Relaxed structures: Im-3m Na(110) on I-4 Ti3Ge(110)

12 cells of Na(110) on 4 of Ti3Ge(110), with [1-12] along [001]; the film is strained by +0.1% and −0.6% in the plane and +0.4% along its normal. The learned potential PET-MAD placed the film on the substrate, for up to three pairs of terminations. DFT then relaxed up to 6 Å on each side of the interface, with the rest of the substrate held and the rest of the film rigid, and the same atoms of each slab alone.

The interface (Ge32Na48Ti96), relaxed in r2SCAN+rVV10:
176
Lattice="-10.2582 0 0 0 -14.4029 0 0 0 38.4" pbc="T T F"
Ti -6.359 -13.121 7.323
Ti -1.23 -13.121 7.323
Ti -10.189 -10.531 7.263
Ti -5.06 -10.531 7.263
Ti -8.924 -5.92 7.323
Ti -3.795 -5.92 7.323
Ti -7.625 -3.329 7.263
Ti -2.496 -3.329 7.263
Ge -8.895 -12.687 7.39
Ge -3.765 -12.687 7.39
Ge -6.33 -5.485 7.39
Ge -1.201 -5.485 7.39
Ti -6.43 -8.04 7.763
Ti -1.301 -8.04 7.763
Ti -8.995 -0.839 7.763
Ti -3.866 -0.839 7.763
Ge -9.011 -8.408 8.005
Ge -3.882 -8.408 8.005
Ge -6.446 -1.207 8.005
Ge -1.317 -1.207 8.005
Ti -7.452 -10.659 8.579
Ti -2.323 -10.659 8.579
Ti -10.017 -3.458 8.579
Ti -4.888 -3.458 8.579
Ti -7.667 -13.665 9.672
Ti -2.538 -13.665 9.672
Ti -5.327 -12.159 9.728
Ti -0.198 -12.159 9.728
Ti -10.232 -6.464 9.672
Ti -5.103 -6.464 9.672
Ti -7.892 -4.958 9.728
Ti -2.763 -4.958 9.728
Ti -5.31 -9.427 10.079
Ti -0.181 -9.427 10.079
Ti -7.875 -2.225 10.079
Ti -2.746 -2.225 10.079
Ti -7.652 -7.925 10.183
Ti -2.523 -7.925 10.183
Ti -10.217 -0.724 10.183
Ti -5.088 -0.724 10.183
Ti -7.501 -10.974 11.314
Ti -2.372 -10.974 11.314
Ti -10.066 -3.772 11.314
Ti -4.937 -3.772 11.314
Ge -9.101 -13.155 11.756
Ge -3.972 -13.155 11.756
Ge -6.536 -5.953 11.756
Ge -1.407 -5.953 11.756
Ti -6.506 -13.567 12.288
Ti -1.377 -13.567 12.288
Ge -8.854 -8.968 12.29
Ge -3.725 -8.968 12.29
Ti -9.071 -6.366 12.288
Ti -3.942 -6.366 12.288
Ge -6.289 -1.766 12.29
Ge -1.16 -1.766 12.29
Ti -6.317 -8.441 12.692
Ti -1.188 -8.441 12.692
Ti -8.881 -1.24 12.692
Ti -3.752 -1.24 12.692
Ti -5.167 -11.037 12.813
Ti -0.038 -11.037 12.813
Ti -7.731 -3.835 12.813
Ti -2.602 -3.835 12.813
Ti -7.731 -10.568 14.242
Ti -2.602 -10.568 14.242
Ti -5.167 -3.366 14.242
Ti -0.038 -3.366 14.242
Ti -8.881 -13.163 14.363
Ti -3.752 -13.163 14.363
Ti -6.317 -5.962 14.363
Ti -1.188 -5.962 14.363
Ge -6.289 -12.637 14.765
Ge -1.16 -12.637 14.765
Ti -9.071 -8.037 14.767
Ti -3.942 -8.037 14.767
Ge -8.854 -5.435 14.765
Ge -3.725 -5.435 14.765
Ti -6.506 -0.836 14.767
Ti -1.377 -0.836 14.767
Ge -6.533 -8.44 15.295
Ge -1.403 -8.44 15.295
Ge -9.098 -1.238 15.296
Ge -3.969 -1.24 15.296
Ti -10.072 -10.643 15.74
Ti -4.932 -10.641 15.732
Ti -7.5 -3.439 15.737
Ti -2.376 -3.441 15.739
Ti -10.211 -13.69 16.905
Ti -5.072 -13.687 16.884
Ti -7.646 -6.486 16.901
Ti -2.509 -6.488 16.885
Ti -7.854 -12.168 16.982
Ti -2.708 -12.168 16.994
Ti -5.282 -4.961 16.98
Ti -0.153 -4.966 16.997
Ti -7.902 -9.457 17.272
Ti -2.749 -9.453 17.289
Ti -0.212 -2.257 17.273
Ti -5.316 -2.249 17.297
Ti -10.225 -7.905 17.377
Ti -5.077 -7.883 17.356
Ti -7.644 -0.683 17.359
Ti -2.535 -0.709 17.381
Ti -10.027 -10.972 18.471
Ti -4.881 -10.975 18.45
Ti -7.455 -3.782 18.454
Ti -2.333 -3.756 18.48
Ge -6.418 -13.187 19.072
Ge -1.287 -13.189 19.126
Ge -8.98 -5.99 19.125
Ge -3.856 -5.98 19.069
Ti -3.852 -13.554 19.333
Ti -6.404 -6.357 19.347
Ti -1.289 -6.348 19.337
Ti -8.968 -13.552 19.361
Ge -6.295 -8.942 19.556
Ge -8.866 -1.745 19.552
Ti -7.663 -11.054 19.686
Ti -2.539 -11.059 19.714
Ge -1.165 -8.932 19.664
Ti -8.867 -8.51 19.663
Ti -3.742 -8.492 19.66
Ti -10.239 -3.852 19.698
Ti -5.106 -3.858 19.711
Ge -3.737 -1.725 19.697
Ti -6.32 -1.3 19.666
Ti -1.173 -1.295 19.665
Na -4.956 -10.895 21.77
Na -7.62 -4.252 21.785
Na -9.968 -11.22 21.895
Na -2.173 -3.563 21.987
Na -6.822 -13.38 22.154
Na -10.102 -6.625 22.208
Na -4.303 -6.154 22.153
Na -2.456 -13.758 22.267
Na -6.98 -8.392 22.413
Na -9.402 -1.2 22.417
Na -2.235 -9.056 22.57
Na -5.075 -1.968 22.62
Na -4.014 -11.431 25.116
Na -7.496 -10.481 25.119
Na -0.67 -12.656 25.225
Na -0.969 -5.393 25.205
Na -1.058 -1.829 25.241
Na -4.218 -7.898 25.313
Na -7.671 -6.582 25.289
Na -4.358 -4.215 25.289
Na -7.779 -3.027 25.261
Na -7.664 -13.984 25.395
Na -0.476 -9.015 25.398
Na -4.279 -0.464 25.471
Na -2.507 -13.85 28.25
Na -5.927 -12.65 28.25
Na -9.346 -11.449 28.25
Na -2.507 -10.249 28.25
Na -5.927 -9.049 28.25
Na -9.346 -7.849 28.25
Na -2.507 -6.648 28.25
Na -5.927 -5.448 28.25
Na -9.346 -4.248 28.25
Na -2.507 -3.048 28.25
Na -5.927 -1.847 28.25
Na -9.346 -0.647 28.25
Na -7.636 -13.846 31.216
Na -0.797 -12.646 31.216
Na -4.217 -11.445 31.216
Na -7.636 -10.245 31.216
Na -0.797 -9.045 31.216
Na -4.217 -7.845 31.216
Na -7.636 -6.644 31.216
Na -0.797 -5.444 31.216
Na -4.217 -4.244 31.216
Na -7.636 -3.044 31.216
Na -0.797 -1.843 31.216
Na -4.217 -0.643 31.216

The strained slab of Im-3m Na(110) alone (Na48), relaxed in r2SCAN+rVV10:
48
Lattice="-10.2582 0 0 0 -14.4029 0 0 0 22.4" pbc="T T F"
Na -2.451 -13.779 6.786
Na -5.899 -12.774 6.794
Na -9.301 -11.506 6.776
Na -2.424 -10.178 6.82
Na -5.902 -9.167 6.805
Na -9.321 -7.903 6.815
Na -2.493 -6.577 6.801
Na -5.96 -5.586 6.847
Na -9.337 -4.259 6.805
Na -2.446 -2.963 6.815
Na -5.905 -1.948 6.809
Na -9.308 -0.679 6.813
Na -7.604 -13.903 9.724
Na -0.76 -12.656 9.719
Na -4.208 -11.447 9.69
Na -7.632 -10.29 9.726
Na -0.772 -9.065 9.734
Na -4.225 -7.845 9.711
Na -7.63 -6.691 9.732
Na -0.766 -5.467 9.696
Na -4.183 -4.234 9.673
Na -7.615 -3.085 9.733
Na -0.767 -1.867 9.723
Na -4.188 -0.636 9.703
Na -2.5 -13.857 12.658
Na -5.92 -12.657 12.658
Na -9.339 -11.457 12.658
Na -2.5 -10.256 12.658
Na -5.92 -9.056 12.658
Na -9.339 -7.856 12.658
Na -2.5 -6.656 12.658
Na -5.92 -5.455 12.658
Na -9.339 -4.255 12.658
Na -2.5 -3.055 12.658
Na -5.92 -1.855 12.658
Na -9.339 -0.654 12.658
Na -7.629 -13.853 15.624
Na -0.79 -12.653 15.624
Na -4.21 -11.453 15.624
Na -7.629 -10.252 15.624
Na -0.79 -9.052 15.624
Na -4.21 -7.852 15.624
Na -7.629 -6.652 15.624
Na -0.79 -5.451 15.624
Na -4.21 -4.251 15.624
Na -7.629 -3.051 15.624
Na -0.79 -1.851 15.624
Na -4.21 -0.65 15.624
